Relaxed structures: P63/mmc WS2(0001) on F-43m SiC(111)B

4 cells of WS2(0001) on 4 of SiC(111)B, with [1-210] along [10-1]; the film is strained by −2.9% and −2.9% in the plane and +2.0% along its normal. The learned potential PET-MAD placed the film on the substrate, for up to three pairs of terminations. DFT then relaxed up to 6 Å on each side of the interface, with the rest of the substrate held and the rest of the film rigid, and the same atoms of each slab alone.

The strained slab of P63/mmc WS2(0001) alone (32 S and 16 W atoms), relaxed in r2SCAN+rVV10:
48
Lattice="6.1523 0 0 -3.0762 5.3281 0 0 0 35.84" pbc="T T F"
S 1.522 0.916 6.781
S 4.598 0.916 6.781
S -0.016 3.58 6.781
S 3.06 3.58 6.781
W -0.016 1.804 8.376
W 3.06 1.804 8.376
W -1.554 4.468 8.376
W 1.522 4.468 8.376
S 1.522 0.916 9.97
S 4.598 0.916 9.97
S -0.016 3.58 9.97
S 3.06 3.58 9.97
S -0.002 0.033 13.13
S 3.074 0.033 13.13
S -1.54 2.697 13.13
S 1.536 2.697 13.13
W -0.002 1.808 14.722
W 3.074 1.808 14.722
W -1.54 4.472 14.722
W 1.536 4.472 14.722
S -0.002 0.033 16.315
S 3.074 0.033 16.315
S -1.54 2.697 16.315
S 1.536 2.697 16.315
S -0.007 1.795 19.477
S 3.069 1.795 19.477
S -1.545 4.459 19.477
S 1.531 4.459 19.477
W -0.007 0.019 21.069
W 3.069 0.019 21.069
W -1.545 2.683 21.069
W 1.531 2.683 21.069
S -0.007 1.795 22.662
S 3.069 1.795 22.662
S -1.545 4.46 22.662
S 1.531 4.46 22.662
S -0.005 0.009 25.723
S 3.071 0.009 25.723
S -1.543 2.673 25.723
S 1.533 2.673 25.723
W -0.005 1.784 27.316
W 3.071 1.784 27.316
W -1.543 4.448 27.316
W 1.533 4.448 27.316
S -0.004 0.011 28.909
S 3.072 0.011 28.909
S -1.542 2.675 28.909
S 1.534 2.675 28.909

The interface (36 C, 32 S, 36 Si and 16 W atoms), relaxed in r2SCAN+rVV10:
120
Lattice="6.1523 0 0 -3.0762 5.3281 0 0 0 60.48" pbc="T T F"
C 3.077 1.777 7.188
Si 0.002 3.551 7.83
Si 1.597 0.923 8.079
Si 4.556 0.923 8.08
Si 3.076 3.485 8.077
C 0 1.791 8.537
C -1.524 4.432 8.532
C 1.525 4.432 8.535
C 3.077 1.776 8.892
Si 0 1.783 10.511
Si -1.533 4.436 10.508
Si 1.532 4.436 10.51
Si 3.076 1.774 10.668
C 6.152 0 11.116
C -1.523 2.673 11.163
C 1.521 2.672 11.162
C -0.001 5.307 11.162
Si 0 0 13.05
Si 3.076 0 13.05
Si -1.538 2.664 13.05
Si 1.538 2.664 13.05
C 1.538 0.888 13.678
C 4.614 0.888 13.678
C 0 3.552 13.678
C 3.076 3.552 13.678
Si 1.538 0.888 15.561
Si 4.614 0.888 15.561
Si 0 3.552 15.561
Si 3.076 3.552 15.561
C 0 1.776 16.189
C 3.076 1.776 16.189
C -1.538 4.44 16.189
C 1.538 4.44 16.189
Si 0 1.776 18.073
Si 3.076 1.776 18.073
Si -1.538 4.44 18.073
Si 1.538 4.44 18.073
C 0 0 18.701
C 3.076 0 18.701
C -1.538 2.664 18.701
C 1.538 2.664 18.701
Si 0 0 20.585
Si 3.076 0 20.585
Si -1.538 2.664 20.585
Si 1.538 2.664 20.585
C 1.538 0.888 21.213
C 4.614 0.888 21.213
C 0 3.552 21.213
C 3.076 3.552 21.213
Si 1.538 0.888 23.096
Si 4.614 0.888 23.096
Si 0 3.552 23.096
Si 3.076 3.552 23.096
C 0 1.778 23.71
C 3.076 1.776 23.723
C -1.536 4.439 23.711
C 1.536 4.439 23.711
Si 0 1.769 25.605
Si 3.076 1.776 25.622
Si -1.545 4.444 25.606
Si 1.544 4.444 25.605
C 0 0 26.192
C -1.522 2.673 26.222
C 1.522 2.673 26.222
C 0 5.31 26.222
Si 6.151 0.001 28.14
Si 3.075 0.128 28.128
Si 1.648 2.601 28.127
Si 4.503 2.601 28.128
C 1.514 0.875 28.631
C 4.636 0.876 28.631
C 3.075 3.579 28.631
S 0.006 1.771 31.344
S 3.083 1.769 31.334
S -1.53 4.432 31.344
S 1.543 4.432 31.344
W 1.549 2.655 32.935
W 4.616 2.655 32.935
W -3.07 5.321 32.93
W 0.006 5.326 32.935
S 0.006 1.768 34.531
S 3.082 1.769 34.537
S -1.533 4.434 34.531
S 1.545 4.434 34.531
S -1.53 2.657 37.651
S 1.547 2.657 37.651
S -3.068 5.321 37.651
S 0.009 5.321 37.651
W 0.008 1.769 39.244
W 3.084 1.769 39.244
W -1.53 4.433 39.244
W 1.546 4.433 39.244
S -1.53 2.658 40.836
S 1.546 2.658 40.836
S -3.068 5.322 40.836
S 0.008 5.322 40.836
S 0.003 1.756 43.999
S 3.08 1.756 43.999
S -1.535 4.42 43.999
S 1.542 4.42 43.999
W 1.541 2.644 45.591
W 4.618 2.644 45.591
W 0.003 5.308 45.591
W 3.08 5.308 45.591
S 0.004 1.756 47.183
S 3.08 1.756 47.183
S -1.535 4.42 47.183
S 1.542 4.42 47.183
S 1.543 2.634 50.245
S 4.619 2.634 50.245
S 0.005 5.298 50.245
S 3.081 5.298 50.245
W 0.005 1.745 51.838
W 3.081 1.745 51.838
W -1.533 4.409 51.838
W 1.543 4.409 51.838
S 1.544 2.635 53.431
S 4.62 2.635 53.431
S 0.006 5.299 53.431
S 3.082 5.299 53.431
